Relaxed surfaces of La3Te2In (Cmcm)

Miller indices refer to the conventional cell with roughly a = 4.6 Å, b = 38.7 Å, c = 4.6 Å. A slab's termination, or an adsorbate's site, needn't be the most stable one. Unless it was free, the lattice is the bulk crystal's, which may come from another functional.

A (010) slab (2 In, 6 La and 4 Te atoms), relaxed in RPBE with the first 8 atoms held:
12
Lattice="4.6059 0 0 0 4.7182 0 0 0 31.8593" pbc="T T F"
La 1.151 0 11.032
In 3.454 2.359 11.628
In 1.151 2.359 13.718
La 3.454 0 14.314
La 1.151 2.359 17.267
Te 3.454 0 17.525
Te 1.151 2.359 20.61
La 3.454 0 20.749
Te 1.151 0 7.693
La 3.454 2.359 8.31
La 1.151 2.359 23.733
Te 3.454 0 24.17

A (010) slab (2 In, 6 La and 4 Te atoms), relaxed in RPBE with the first 9 atoms held:
12
Lattice="4.6059 0 0 0 4.7182 0 0 0 31.8593" pbc="T T F"
Te 1.151 0 6.443
La 3.454 2.359 7.06
La 1.151 0 9.782
In 3.454 2.359 10.378
In 1.151 2.359 12.468
La 3.454 0 13.064
La 1.151 2.359 16.017
Te 3.454 0 16.275
Te 1.151 2.359 19.36
La 3.454 0 19.598
La 1.151 2.359 22.498
Te 3.454 0 22.981

A (010) slab with C added as an adsorbate (1 C, 4 In, 12 La and 8 Te atoms), relaxed in RPBE with the first 18 atoms held:
25
Lattice="4.6059 4.7182 0 -4.6059 4.7182 0 0 0 31.8593" pbc="T T F"
Te -1.151 4.718 6.44
Te 3.454 4.718 6.44
La 1.151 2.359 6.876
La 1.151 7.077 6.876
La -1.151 4.718 9.86
La 3.454 4.718 9.86
Te 1.151 2.359 10
Te 1.151 7.077 10
Te -1.151 4.718 13.084
Te 3.454 4.718 13.084
La 1.151 2.359 13.342
La 1.151 7.077 13.342
La -1.151 4.718 16.296
La 3.454 4.718 16.296
In 1.151 2.359 16.892
In 1.151 7.077 16.892
In -1.151 2.359 18.982
In -1.151 7.077 18.982
La -3.433 4.676 19.739
La 1.13 4.676 19.739
C -1.151 4.186 20.414
La -1.151 2.672 22.314
La -1.151 6.742 22.316
Te -3.663 4.704 23.091
Te 1.36 4.704 23.091
